Relaxed structures from a DFT study of Mg at the Σ9 (111)/(-1-15)[1-10] asymmetric tilt grain boundary in fcc Cu

They can include metastable forms and reference structures, such as a clean host or a free molecule. Learned potentials proposed many of the starting structures, and made any amorphous part.

A periodic cell (Cu215Mg), relaxed in r2SCAN with the first 36 atoms held:
216
Lattice="7.5851 0 0 0 13.1378 0 0 6.1468 25.0538" pbc="T T T"
Cu 1.896 10.55 0.314
Cu 4.425 10.55 0.314
Cu 6.953 10.55 0.314
Cu 0.632 3.901 0.611
Cu 3.16 3.901 0.611
Cu 5.689 3.901 0.611
Cu 0.632 8.397 0.719
Cu 3.16 8.397 0.719
Cu 5.689 8.397 0.719
Cu 0.632 12.744 0.746
Cu 3.16 12.744 0.746
Cu 5.689 12.744 0.746
Cu 1.896 1.789 0.836
Cu 4.425 1.789 0.836
Cu 6.953 1.789 0.836
Cu 1.896 6.117 0.781
Cu 4.425 6.117 0.781
Cu 6.953 6.117 0.781
Cu 0.632 15.671 23.063
Cu 3.16 15.671 23.063
Cu 5.689 15.671 23.063
Cu 1.896 9.427 23.231
Cu 4.425 9.427 23.231
Cu 6.953 9.427 23.231
Cu 0.632 18.055 23.549
Cu 3.16 18.055 23.549
Cu 5.689 18.055 23.549
Cu 0.632 11.553 23.761
Cu 3.16 11.553 23.761
Cu 5.689 11.553 23.761
Cu 0.632 7.413 23.896
Cu 3.16 7.413 23.896
Cu 5.689 7.413 23.896
Cu 1.896 13.727 23.872
Cu 4.425 13.727 23.872
Cu 6.953 13.727 23.872
Cu 0.636 9.893 2.622
Cu 3.164 9.893 2.622
Cu 5.693 9.893 2.622
Cu 1.9 12.022 2.742
Cu 4.428 12.022 2.742
Cu 6.956 12.022 2.743
Cu 0.636 1.07 2.838
Cu 3.164 1.071 2.838
Cu 5.692 1.071 2.838
Cu 1.902 3.282 2.79
Cu 4.43 3.283 2.79
Cu 6.959 3.283 2.79
Cu 0.636 5.433 2.8
Cu 3.165 5.433 2.8
Cu 5.693 5.433 2.8
Cu 1.9 7.659 2.757
Cu 4.428 7.659 2.757
Cu 6.957 7.659 2.757
Cu 1.906 9.14 4.74
Cu 4.434 9.14 4.74
Cu 6.962 9.14 4.74
Cu 0.641 6.925 4.808
Cu 3.17 6.924 4.808
Cu 5.698 6.925 4.808
Cu 0.641 11.305 4.785
Cu 3.169 11.305 4.785
Cu 5.697 11.305 4.785
Cu 0.642 2.543 4.867
Cu 3.171 2.543 4.867
Cu 5.699 2.544 4.867
Cu 1.905 4.723 4.872
Cu 4.434 4.723 4.872
Cu 6.962 4.723 4.872
Cu 1.905 13.486 4.854
Cu 4.434 13.486 4.854
Cu 6.962 13.486 4.854
Cu 0.642 8.398 6.817
Cu 3.171 8.398 6.817
Cu 5.699 8.399 6.816
Cu 1.906 10.575 6.845
Cu 4.434 10.575 6.844
Cu 6.963 10.575 6.844
Cu 1.908 1.81 6.932
Cu 4.436 1.81 6.932
Cu 6.964 1.81 6.932
Cu 1.906 6.196 6.877
Cu 4.434 6.196 6.878
Cu 6.962 6.196 6.878
Cu 0.643 12.763 6.881
Cu 3.172 12.763 6.881
Cu 5.7 12.763 6.881
Cu 0.642 3.98 6.95
Cu 3.17 3.98 6.951
Cu 5.699 3.98 6.951
Cu 0.646 5.458 8.928
Cu 3.175 5.459 8.928
Cu 5.703 5.46 8.928
Cu 1.912 7.684 8.884
Cu 4.441 7.685 8.884
Cu 6.967 7.685 8.884
Cu 0.647 9.838 8.913
Cu 3.176 9.838 8.913
Cu 5.704 9.84 8.913
Cu 1.913 12.04 8.902
Cu 4.441 12.039 8.901
Cu 6.97 12.04 8.902
Cu 0.648 14.23 8.981
Cu 3.177 14.23 8.981
Cu 5.705 14.23 8.983
Cu 1.911 3.225 9.071
Cu 4.439 3.226 9.068
Cu 6.969 3.226 9.068
Cu 0.648 6.989 10.901
Cu 3.184 6.989 10.902
Cu 5.708 6.987 10.905
Cu 0.655 11.31 10.915
Cu 3.181 11.311 10.915
Cu 5.711 11.314 10.916
Cu 1.912 4.723 10.969
Cu 4.443 4.721 10.968
Cu 6.966 4.721 10.968
Cu 1.916 13.508 10.979
Cu 4.442 13.503 10.981
Cu 6.974 13.503 10.982
Cu 1.919 9.189 11.053
Cu 4.452 9.194 11.061
Cu 6.972 9.193 11.059
Cu 0.65 15.713 11.375
Cu 3.178 15.713 11.376
Cu 5.706 15.71 11.358
Cu 0.635 5.531 12.864
Cu 3.177 5.531 12.865
Cu 5.699 5.531 12.874
Cu 1.915 11.892 12.911
Cu 4.439 11.876 12.91
Cu 6.976 11.877 12.911
Cu 1.907 7.674 12.961
Cu 4.445 7.695 12.978
Cu 6.955 7.696 12.978
Cu 1.919 14.405 13.209
Cu 4.457 14.411 13.203
Cu 6.966 14.413 13.202
Cu 0.644 9.795 13.361
Cu 3.18 9.795 13.36
Cu 5.704 9.833 13.466
Cu 1.906 3.628 13.732
Cu 4.435 3.631 13.746
Cu 6.963 3.632 13.747
Cu 5.707 12.816 14.723
Cu 0.625 12.861 14.716
Cu 3.205 12.86 14.716
Cu 1.902 6.054 14.84
Cu 4.43 6.122 14.851
Cu 6.961 6.122 14.851
Cu 1.915 8.415 15.259
Cu 4.428 8.551 15.276
Cu 6.986 8.55 15.276
Cu 0.649 15.188 15.286
Cu 3.175 15.188 15.285
Cu 5.704 15.169 15.284
Mg 1.908 10.867 15.614
Cu 4.479 10.943 15.742
Cu 6.922 10.943 15.74
Cu 0.63 4.357 15.98
Cu 3.175 4.356 15.979
Cu 5.695 4.361 15.964
Cu 1.912 13.467 16.734
Cu 4.439 13.451 16.736
Cu 6.969 13.45 16.736
Cu 0.641 6.878 16.81
Cu 3.172 6.878 16.811
Cu 5.699 6.907 16.805
Cu 0.631 9.264 17.346
Cu 3.183 9.265 17.345
Cu 5.7 9.296 17.331
Cu 4.437 15.845 17.38
Cu 6.96 15.844 17.38
Cu 1.906 15.852 17.384
Cu 0.63 11.659 17.91
Cu 3.179 11.659 17.91
Cu 5.697 11.664 17.909
Cu 1.902 5.133 18.029
Cu 4.435 5.136 18.026
Cu 6.954 5.137 18.026
Cu 0.642 14.17 18.78
Cu 3.171 14.17 18.78
Cu 5.699 14.168 18.779
Cu 1.906 7.62 18.866
Cu 4.439 7.619 18.87
Cu 6.956 7.619 18.869
Cu 1.902 9.994 19.406
Cu 4.433 9.992 19.418
Cu 6.956 9.992 19.418
Cu 0.637 16.594 19.424
Cu 3.168 16.595 19.424
Cu 5.695 16.593 19.425
Cu 1.901 12.392 19.942
Cu 4.433 12.394 19.952
Cu 6.955 12.394 19.951
Cu 5.692 5.848 20.069
Cu 0.635 5.853 20.064
Cu 3.164 5.853 20.064
Cu 1.904 14.954 20.841
Cu 4.432 14.953 20.841
Cu 6.96 14.953 20.841
Cu 0.638 8.381 21.008
Cu 3.165 8.381 21.008
Cu 5.694 8.381 21.012
Cu 0.632 10.766 21.451
Cu 3.158 10.766 21.452
Cu 5.687 10.767 21.455
Cu 1.897 17.286 21.509
Cu 4.425 17.284 21.511
Cu 6.955 17.284 21.51
Cu 0.639 13.167 21.898
Cu 3.165 13.167 21.898
Cu 5.694 13.169 21.902
Cu 1.897 6.536 22.05
Cu 4.425 6.536 22.051
Cu 6.954 6.536 22.05

A periodic cell (Cu215Mg), relaxed in r2SCAN with the first 36 atoms held:
216
Lattice="7.5851 0 0 0 13.1378 0 0 6.1468 25.0538" pbc="T T T"
Cu 1.896 10.55 0.314
Cu 4.425 10.55 0.314
Cu 6.953 10.55 0.314
Cu 0.632 3.901 0.611
Cu 3.16 3.901 0.611
Cu 5.689 3.901 0.611
Cu 0.632 8.397 0.719
Cu 3.16 8.397 0.719
Cu 5.689 8.397 0.719
Cu 0.632 12.744 0.746
Cu 3.16 12.744 0.746
Cu 5.689 12.744 0.746
Cu 1.896 1.789 0.836
Cu 4.425 1.789 0.836
Cu 6.953 1.789 0.836
Cu 1.896 6.117 0.781
Cu 4.425 6.117 0.781
Cu 6.953 6.117 0.781
Cu 0.632 15.671 23.063
Cu 3.16 15.671 23.063
Cu 5.689 15.671 23.063
Cu 1.896 9.427 23.231
Cu 4.425 9.427 23.231
Cu 6.953 9.427 23.231
Cu 0.632 18.055 23.549
Cu 3.16 18.055 23.549
Cu 5.689 18.055 23.549
Cu 0.632 11.553 23.761
Cu 3.16 11.553 23.761
Cu 5.689 11.553 23.761
Cu 0.632 7.413 23.896
Cu 3.16 7.413 23.896
Cu 5.689 7.413 23.896
Cu 1.896 13.727 23.872
Cu 4.425 13.727 23.872
Cu 6.953 13.727 23.872
Cu 0.636 9.891 2.624
Cu 3.165 9.891 2.624
Cu 5.693 9.893 2.626
Cu 1.9 12.021 2.735
Cu 4.428 12.024 2.739
Cu 6.956 12.024 2.739
Cu 0.635 1.078 2.828
Cu 3.165 1.078 2.828
Cu 5.693 1.079 2.831
Cu 1.903 3.291 2.786
Cu 4.431 3.291 2.786
Cu 6.959 3.291 2.786
Cu 0.637 5.439 2.805
Cu 3.165 5.439 2.806
Cu 5.694 5.441 2.8
Cu 1.901 7.66 2.76
Cu 4.429 7.661 2.76
Cu 6.958 7.661 2.76
Cu 1.906 9.136 4.749
Cu 4.434 9.138 4.749
Cu 6.963 9.138 4.749
Cu 0.643 6.93 4.817
Cu 3.169 6.93 4.817
Cu 5.698 6.933 4.814
Cu 0.64 11.3 4.775
Cu 3.17 11.3 4.774
Cu 5.697 11.306 4.781
Cu 1.905 13.489 4.821
Cu 4.434 13.499 4.833
Cu 6.961 13.499 4.834
Cu 0.642 2.558 4.858
Cu 3.171 2.558 4.857
Cu 5.699 2.559 4.863
Cu 1.905 4.731 4.88
Cu 4.438 4.736 4.873
Cu 6.959 4.736 4.873
Cu 0.643 8.402 6.839
Cu 3.17 8.401 6.839
Cu 5.699 8.406 6.836
Cu 1.906 10.564 6.845
Cu 4.435 10.568 6.846
Cu 6.962 10.568 6.846
Cu 0.642 12.756 6.828
Cu 3.174 12.756 6.829
Cu 5.7 12.776 6.844
Cu 1.909 1.808 6.894
Cu 4.435 1.835 6.918
Cu 6.967 1.834 6.917
Cu 1.906 6.206 6.896
Cu 4.437 6.216 6.888
Cu 6.96 6.216 6.887
Cu 0.632 4.004 6.956
Cu 3.182 4.004 6.956
Cu 5.7 4.003 6.965
Cu 1.914 12.05 8.845
Cu 4.452 12.04 8.849
Cu 6.961 12.04 8.849
Cu 0.632 5.525 8.944
Cu 3.188 5.527 8.944
Cu 5.703 5.5 8.942
Cu 1.912 7.718 8.919
Cu 4.444 7.722 8.915
Cu 6.964 7.722 8.915
Cu 0.618 14.168 8.908
Cu 3.209 14.169 8.909
Cu 5.706 14.221 8.947
Cu 5.704 9.85 8.953
Cu 0.648 9.852 8.953
Cu 3.175 9.852 8.953
Cu 4.481 3.224 9.105
Cu 6.928 3.225 9.104
Mg 1.911 3.192 9.219
Cu 0.656 11.448 10.846
Cu 3.18 11.447 10.846
Cu 5.708 7.082 10.948
Cu 5.71 11.442 10.853
Cu 4.431 4.794 10.963
Cu 6.977 4.794 10.964
Cu 1.912 4.893 11.02
Cu 0.644 7.104 10.955
Cu 3.186 7.104 10.956
Cu 4.436 13.637 10.975
Cu 6.979 13.636 10.975
Cu 1.915 13.671 10.954
Cu 1.921 9.332 11.176
Cu 4.451 9.328 11.171
Cu 6.977 9.329 11.171
Cu 5.707 15.808 11.498
Cu 0.64 15.853 11.628
Cu 3.188 15.852 11.626
Cu 1.915 11.882 12.843
Cu 4.442 11.878 12.849
Cu 6.973 11.877 12.849
Cu 0.625 5.563 12.911
Cu 3.187 5.563 12.912
Cu 5.698 5.554 12.885
Cu 1.904 7.747 13.033
Cu 4.437 7.752 13.033
Cu 6.956 7.752 13.033
Cu 1.92 14.357 13.267
Cu 4.456 14.361 13.267
Cu 6.967 14.36 13.267
Cu 0.649 9.885 13.604
Cu 3.176 9.885 13.605
Cu 5.705 9.888 13.608
Cu 1.907 3.632 13.789
Cu 4.443 3.625 13.789
Cu 6.956 3.624 13.788
Cu 0.65 12.719 14.728
Cu 3.178 12.719 14.728
Cu 5.707 12.715 14.732
Cu 1.903 6.106 14.883
Cu 4.439 6.105 14.886
Cu 6.952 6.105 14.885
Cu 1.916 8.503 15.345
Cu 4.445 8.502 15.346
Cu 6.973 8.501 15.346
Cu 0.647 15.123 15.301
Cu 3.177 15.123 15.301
Cu 5.705 15.12 15.308
Cu 1.909 10.889 15.796
Cu 4.437 10.888 15.796
Cu 6.967 10.888 15.796
Cu 0.637 4.331 15.975
Cu 3.167 4.331 15.976
Cu 5.695 4.328 15.982
Cu 1.91 13.419 16.725
Cu 4.438 13.418 16.726
Cu 6.968 13.418 16.726
Cu 0.642 6.874 16.845
Cu 3.171 6.875 16.845
Cu 5.699 6.876 16.851
Cu 0.645 9.271 17.376
Cu 3.173 9.271 17.376
Cu 5.702 9.272 17.376
Cu 1.905 15.822 17.379
Cu 4.433 15.821 17.382
Cu 6.963 15.821 17.382
Cu 0.64 11.648 17.916
Cu 3.168 11.648 17.916
Cu 5.697 11.648 17.916
Cu 1.902 5.112 18.03
Cu 4.429 5.111 18.032
Cu 6.959 5.111 18.032
Cu 0.642 14.151 18.772
Cu 3.17 14.151 18.772
Cu 5.699 14.151 18.772
Cu 1.906 7.613 18.893
Cu 4.433 7.614 18.894
Cu 6.963 7.614 18.894
Cu 1.902 9.987 19.437
Cu 4.431 9.988 19.436
Cu 6.959 9.988 19.436
Cu 0.639 16.577 19.424
Cu 3.166 16.577 19.424
Cu 5.695 16.577 19.424
Cu 1.901 12.387 19.953
Cu 4.429 12.388 19.952
Cu 6.958 12.388 19.952
Cu 0.636 5.835 20.068
Cu 3.164 5.836 20.068
Cu 5.692 5.836 20.067
Cu 1.903 14.943 20.837
Cu 4.432 14.944 20.837
Cu 6.96 14.944 20.836
Cu 0.637 8.379 21.029
Cu 3.166 8.379 21.029
Cu 5.694 8.379 21.029
Cu 0.631 10.767 21.46
Cu 3.16 10.767 21.46
Cu 5.688 10.767 21.46
Cu 1.897 17.275 21.51
Cu 4.426 17.275 21.51
Cu 6.954 17.275 21.51
Cu 0.637 13.166 21.902
Cu 3.166 13.166 21.902
Cu 5.694 13.166 21.902
Cu 1.897 6.527 22.051
Cu 4.426 6.527 22.051
Cu 6.954 6.527 22.051

A periodic cell (Cu215Mg), relaxed in r2SCAN with the first 36 atoms held:
216
Lattice="7.5851 0 0 0 13.1378 0 0 6.1468 25.0538" pbc="T T T"
Cu 1.896 10.55 0.314
Cu 4.425 10.55 0.314
Cu 6.953 10.55 0.314
Cu 0.632 3.901 0.611
Cu 3.16 3.901 0.611
Cu 5.689 3.901 0.611
Cu 0.632 8.397 0.719
Cu 3.16 8.397 0.719
Cu 5.689 8.397 0.719
Cu 0.632 12.744 0.746
Cu 3.16 12.744 0.746
Cu 5.689 12.744 0.746
Cu 1.896 1.789 0.836
Cu 4.425 1.789 0.836
Cu 6.953 1.789 0.836
Cu 1.896 6.117 0.781
Cu 4.425 6.117 0.781
Cu 6.953 6.117 0.781
Cu 0.632 15.671 23.063
Cu 3.16 15.671 23.063
Cu 5.689 15.671 23.063
Cu 1.896 9.427 23.231
Cu 4.425 9.427 23.231
Cu 6.953 9.427 23.231
Cu 0.632 18.055 23.549
Cu 3.16 18.055 23.549
Cu 5.689 18.055 23.549
Cu 0.632 11.553 23.761
Cu 3.16 11.553 23.761
Cu 5.689 11.553 23.761
Cu 0.632 7.413 23.896
Cu 3.16 7.413 23.896
Cu 5.689 7.413 23.896
Cu 1.896 13.727 23.872
Cu 4.425 13.727 23.872
Cu 6.953 13.727 23.872
Cu 0.636 9.903 2.62
Cu 3.164 9.903 2.62
Cu 5.693 9.903 2.62
Cu 1.899 12.033 2.74
Cu 4.428 12.033 2.74
Cu 6.956 12.033 2.74
Cu 0.636 1.086 2.83
Cu 3.164 1.087 2.831
Cu 5.692 1.087 2.831
Cu 1.902 3.299 2.785
Cu 4.43 3.299 2.785
Cu 6.958 3.299 2.785
Cu 0.636 5.448 2.805
Cu 3.164 5.448 2.805
Cu 5.693 5.448 2.805
Cu 1.9 7.67 2.758
Cu 4.428 7.67 2.759
Cu 6.957 7.67 2.759
Cu 1.905 9.157 4.744
Cu 4.433 9.158 4.743
Cu 6.962 9.157 4.744
Cu 0.641 6.947 4.812
Cu 3.169 6.948 4.812
Cu 5.698 6.948 4.812
Cu 0.64 11.321 4.779
Cu 3.169 11.322 4.78
Cu 5.697 11.323 4.78
Cu 1.905 13.512 4.835
Cu 4.433 13.512 4.835
Cu 6.962 13.511 4.835
Cu 0.642 2.571 4.859
Cu 3.17 2.571 4.861
Cu 5.698 2.571 4.861
Cu 1.905 4.747 4.877
Cu 4.433 4.747 4.879
Cu 6.961 4.747 4.877
Cu 0.641 8.425 6.83
Cu 3.172 8.427 6.83
Cu 5.696 8.427 6.83
Cu 1.906 10.597 6.842
Cu 4.434 10.599 6.843
Cu 6.962 10.597 6.843
Cu 0.643 12.795 6.845
Cu 3.171 12.799 6.847
Cu 5.699 12.798 6.847
Cu 1.907 1.845 6.914
Cu 4.436 1.847 6.919
Cu 6.964 1.845 6.914
Cu 1.905 6.23 6.883
Cu 4.434 6.237 6.88
Cu 6.962 6.23 6.882
Cu 0.642 4.015 6.956
Cu 3.171 4.014 6.96
Cu 5.698 4.015 6.96
Cu 1.913 12.092 8.849
Cu 6.968 12.091 8.85
Cu 0.645 5.513 8.933
Cu 3.183 5.518 8.922
Cu 5.693 5.518 8.923
Cu 1.919 7.728 8.9
Cu 4.439 7.731 8.922
Cu 6.959 7.729 8.901
Cu 0.646 9.868 8.93
Cu 3.176 9.872 8.93
Cu 5.702 9.872 8.93
Cu 4.441 12.095 8.851
Cu 0.648 14.266 8.95
Cu 3.177 14.273 8.956
Cu 5.704 14.273 8.956
Cu 1.907 3.252 9.065
Cu 4.439 3.264 9.091
Cu 6.971 3.252 9.064
Cu 0.653 11.414 10.834
Cu 3.183 11.411 10.836
Cu 5.707 11.411 10.836
Cu 1.952 4.773 10.912
Cu 6.928 4.772 10.911
Cu 0.649 7.115 10.913
Cu 4.44 4.786 10.966
Cu 3.169 7.062 10.956
Cu 5.715 7.061 10.956
Cu 1.911 13.595 10.958
Cu 4.442 13.593 10.962
Cu 6.974 13.595 10.958
Cu 1.922 9.309 11.145
Cu 4.448 9.294 11.15
Cu 6.974 9.31 11.146
Cu 0.649 15.809 11.489
Cu 3.178 15.776 11.459
Cu 5.706 15.776 11.459
Cu 1.914 11.854 12.83
Cu 4.442 11.866 12.83
Cu 6.971 11.854 12.83
Mg 0.642 5.511 12.877
Cu 3.193 5.542 12.9
Cu 5.675 5.543 12.9
Cu 1.923 7.784 13.037
Cu 4.431 7.754 13.041
Cu 6.94 7.783 13.038
Cu 1.919 14.327 13.235
Cu 4.447 14.349 13.239
Cu 6.976 14.328 13.236
Cu 0.648 9.891 13.636
Cu 3.183 9.9 13.644
Cu 5.698 9.9 13.644
Cu 1.952 3.547 13.775
Cu 6.918 3.546 13.775
Cu 4.435 3.594 13.757
Cu 0.649 12.691 14.714
Cu 3.178 12.692 14.714
Cu 5.706 12.693 14.714
Cu 1.94 6.12 14.915
Cu 4.432 6.101 14.897
Cu 6.925 6.119 14.916
Cu 0.648 15.09 15.284
Cu 3.183 15.083 15.298
Cu 5.696 15.084 15.298
Cu 1.917 8.501 15.362
Cu 4.446 8.493 15.36
Cu 6.973 8.501 15.362
Cu 1.908 10.884 15.818
Cu 4.437 10.882 15.819
Cu 6.966 10.884 15.819
Cu 0.639 4.315 15.92
Cu 3.172 4.302 15.959
Cu 5.691 4.302 15.96
Cu 1.909 13.399 16.717
Cu 4.438 13.392 16.722
Cu 6.967 13.4 16.717
Cu 0.643 6.872 16.858
Cu 3.181 6.876 16.878
Cu 5.691 6.875 16.878
Cu 0.645 9.265 17.392
Cu 3.174 9.267 17.392
Cu 5.702 9.267 17.392
Cu 1.901 15.809 17.363
Cu 4.434 15.802 17.373
Cu 6.966 15.809 17.363
Cu 0.639 11.643 17.93
Cu 3.167 11.642 17.932
Cu 5.698 11.642 17.932
Cu 1.9 5.094 18.01
Cu 4.43 5.091 18.021
Cu 6.962 5.094 18.01
Cu 0.641 14.144 18.764
Cu 3.167 14.143 18.764
Cu 5.7 14.143 18.764
Cu 1.905 7.609 18.908
Cu 4.434 7.613 18.921
Cu 6.964 7.609 18.908
Cu 1.901 9.984 19.448
Cu 4.43 9.987 19.448
Cu 6.959 9.984 19.449
Cu 0.638 16.568 19.413
Cu 3.164 16.567 19.413
Cu 5.697 16.567 19.413
Cu 1.9 12.388 19.959
Cu 4.429 12.39 19.958
Cu 6.958 12.388 19.959
Cu 0.635 5.821 20.058
Cu 3.162 5.821 20.059
Cu 5.694 5.822 20.059
Cu 1.903 14.939 20.831
Cu 4.431 14.94 20.83
Cu 6.96 14.939 20.831
Cu 0.638 8.376 21.039
Cu 3.164 8.379 21.043
Cu 5.696 8.379 21.043
Cu 0.631 10.768 21.465
Cu 3.159 10.77 21.465
Cu 5.687 10.77 21.465
Cu 1.897 17.268 21.506
Cu 4.425 17.268 21.505
Cu 6.954 17.268 21.506
Cu 0.637 13.167 21.905
Cu 3.166 13.169 21.905
Cu 5.694 13.169 21.905
Cu 1.897 6.519 22.047
Cu 4.425 6.52 22.046
Cu 6.954 6.519 22.047

A slab (Cu215Mg), relaxed in r2SCAN with the first 36 atoms held:
216
Lattice="7.5851 0 0 0 13.1378 0 0 0 36.36" pbc="T T F"
Cu 0.634 2.524 16.839
Cu 3.162 2.524 16.839
Cu 5.69 2.524 16.839
Cu 1.898 9.424 17.022
Cu 4.426 9.424 17.022
Cu 6.955 9.424 17.022
Cu 0.634 4.901 17.358
Cu 3.162 4.901 17.358
Cu 5.69 4.901 17.358
Cu 0.634 11.555 17.568
Cu 3.162 11.555 17.568
Cu 5.69 11.555 17.568
Cu 1.898 0.599 17.704
Cu 4.426 0.599 17.704
Cu 6.955 0.599 17.704
Cu 0.634 7.413 17.713
Cu 3.162 7.413 17.713
Cu 5.69 7.413 17.713
Cu 1.898 3.541 19.184
Cu 4.426 3.541 19.184
Cu 6.955 3.541 19.184
Cu 0.634 10.026 19.457
Cu 3.162 10.026 19.457
Cu 5.69 10.026 19.457
Cu 0.634 1.389 19.61
Cu 3.162 1.389 19.61
Cu 5.69 1.389 19.61
Cu 0.634 5.734 19.612
Cu 3.162 5.734 19.612
Cu 5.69 5.734 19.612
Cu 1.898 12.249 19.642
Cu 4.426 12.249 19.642
Cu 6.955 12.249 19.642
Cu 1.898 7.91 19.709
Cu 4.426 7.91 19.709
Cu 6.955 7.91 19.709
Cu 0.651 5.743 6.536
Cu 3.18 5.742 6.536
Cu 5.708 5.721 6.54
Cu 1.918 11.785 6.489
Cu 4.434 11.912 6.486
Cu 6.987 11.912 6.486
Mg 1.919 1.362 6.644
Cu 1.912 7.944 6.808
Cu 4.445 7.93 6.809
Cu 6.964 7.931 6.81
Cu 4.503 1.241 7.072
Cu 6.919 1.241 7.071
Cu 4.434 3.753 7.594
Cu 6.981 3.753 7.593
Cu 0.638 10.032 7.591
Cu 3.199 10.031 7.59
Cu 5.711 10.061 7.576
Cu 1.915 3.859 7.664
Cu 0.663 12.709 8.37
Cu 3.171 12.709 8.37
Cu 5.709 12.668 8.408
Cu 4.444 6.157 8.548
Cu 6.973 6.157 8.548
Cu 1.916 6.197 8.558
Cu 0.661 2.053 8.99
Cu 3.17 2.053 8.99
Cu 5.708 2.052 9.043
Cu 4.451 8.547 9.162
Cu 6.97 8.548 9.163
Cu 1.918 8.565 9.169
Cu 1.914 10.973 9.682
Cu 4.438 10.957 9.694
Cu 6.975 10.957 9.694
Cu 0.646 4.425 9.788
Cu 3.18 4.425 9.788
Cu 5.706 4.415 9.771
Cu 1.913 0.311 10.404
Cu 4.435 0.306 10.416
Cu 6.976 0.306 10.416
Cu 0.648 6.889 10.584
Cu 3.18 6.89 10.584
Cu 5.707 6.881 10.58
Cu 1.91 2.714 11.107
Cu 4.436 2.715 11.12
Cu 6.969 2.715 11.12
Cu 0.648 9.301 11.19
Cu 3.176 9.302 11.19
Cu 5.704 9.296 11.19
Cu 5.699 11.71 11.748
Cu 4.438 5.147 11.838
Cu 6.963 5.147 11.838
Cu 1.907 5.15 11.84
Cu 0.645 11.711 11.752
Cu 3.168 11.711 11.752
Cu 0.645 1.03 12.501
Cu 3.168 1.03 12.501
Cu 5.699 1.03 12.499
Cu 1.909 7.624 12.664
Cu 4.438 7.624 12.662
Cu 6.965 7.623 12.662
Cu 0.643 3.451 13.184
Cu 3.167 3.45 13.184
Cu 5.698 3.451 13.188
Cu 1.904 10.015 13.236
Cu 4.433 10.016 13.235
Cu 6.961 10.016 13.235
Cu 1.902 12.435 13.776
Cu 4.43 12.436 13.774
Cu 6.958 12.436 13.774
Cu 0.639 5.856 13.875
Cu 3.169 5.856 13.874
Cu 5.697 5.856 13.875
Cu 1.904 1.81 14.593
Cu 4.431 1.809 14.589
Cu 6.961 1.81 14.589
Cu 0.64 8.387 14.812
Cu 3.169 8.387 14.812
Cu 5.697 8.387 14.813
Cu 1.901 4.141 15.294
Cu 4.429 4.14 15.294
Cu 6.958 4.14 15.294
Cu 0.632 10.788 15.259
Cu 3.161 10.788 15.259
Cu 5.689 10.788 15.259
Cu 0.637 0.06 15.727
Cu 3.166 0.06 15.727
Cu 5.694 0.061 15.727
Cu 1.901 6.534 15.862
Cu 4.429 6.534 15.863
Cu 6.957 6.534 15.863
Cu 0.64 2.892 21.511
Cu 3.168 2.892 21.511
Cu 5.697 2.892 21.511
Cu 1.904 0.659 21.645
Cu 4.432 0.659 21.645
Cu 6.96 0.659 21.645
Cu 1.903 5.022 21.62
Cu 4.432 5.022 21.62
Cu 6.96 5.022 21.62
Cu 1.905 9.426 21.642
Cu 4.433 9.426 21.642
Cu 6.961 9.426 21.642
Cu 0.639 7.206 21.716
Cu 3.167 7.206 21.716
Cu 5.696 7.206 21.715
Cu 0.64 11.579 21.663
Cu 3.168 11.579 21.663
Cu 5.697 11.58 21.662
Cu 1.913 2.145 23.637
Cu 4.442 2.145 23.637
Cu 6.97 2.145 23.637
Cu 0.647 4.311 23.67
Cu 3.176 4.311 23.67
Cu 5.704 4.311 23.671
Cu 1.911 6.49 23.738
Cu 4.439 6.49 23.738
Cu 6.968 6.49 23.738
Cu 0.648 8.695 23.722
Cu 3.177 8.695 23.722
Cu 5.705 8.695 23.722
Cu 1.912 10.88 23.722
Cu 4.44 10.88 23.722
Cu 6.968 10.88 23.722
Cu 0.648 13.074 23.698
Cu 3.176 13.074 23.698
Cu 5.705 13.074 23.698
Cu 0.648 1.408 25.726
Cu 3.176 1.408 25.726
Cu 5.705 1.408 25.726
Cu 1.912 3.59 25.738
Cu 4.44 3.59 25.737
Cu 6.969 3.59 25.737
Cu 0.648 5.768 25.781
Cu 3.176 5.768 25.781
Cu 5.705 5.768 25.781
Cu 1.912 7.963 25.785
Cu 4.441 7.963 25.786
Cu 6.969 7.963 25.786
Cu 0.647 10.155 25.782
Cu 3.176 10.155 25.782
Cu 5.704 10.155 25.783
Cu 1.911 12.35 25.767
Cu 4.44 12.35 25.767
Cu 6.968 12.35 25.767
Cu 1.922 0.683 27.8
Cu 4.45 0.683 27.8
Cu 6.979 0.683 27.8
Cu 0.656 2.868 27.798
Cu 3.185 2.868 27.798
Cu 5.713 2.868 27.798
Cu 1.921 5.05 27.827
Cu 4.449 5.05 27.827
Cu 6.978 5.05 27.827
Cu 0.657 7.24 27.84
Cu 3.186 7.24 27.84
Cu 5.714 7.24 27.84
Cu 1.921 9.432 27.839
Cu 4.449 9.432 27.839
Cu 6.977 9.432 27.839
Cu 0.657 11.625 27.826
Cu 3.185 11.625 27.826
Cu 5.714 11.625 27.826
Cu 1.925 2.14 29.845
Cu 4.454 2.14 29.845
Cu 6.982 2.14 29.845
Cu 0.661 4.323 29.863
Cu 3.189 4.323 29.863
Cu 5.717 4.323 29.862
Cu 1.925 6.512 29.879
Cu 4.454 6.512 29.879
Cu 6.982 6.512 29.879
Cu 0.661 8.705 29.881
Cu 3.189 8.705 29.881
Cu 5.718 8.705 29.881
Cu 1.925 10.9 29.871
Cu 4.454 10.9 29.871
Cu 6.982 10.9 29.872
Cu 0.662 13.093 29.851
Cu 3.19 13.093 29.85
Cu 5.718 13.093 29.851
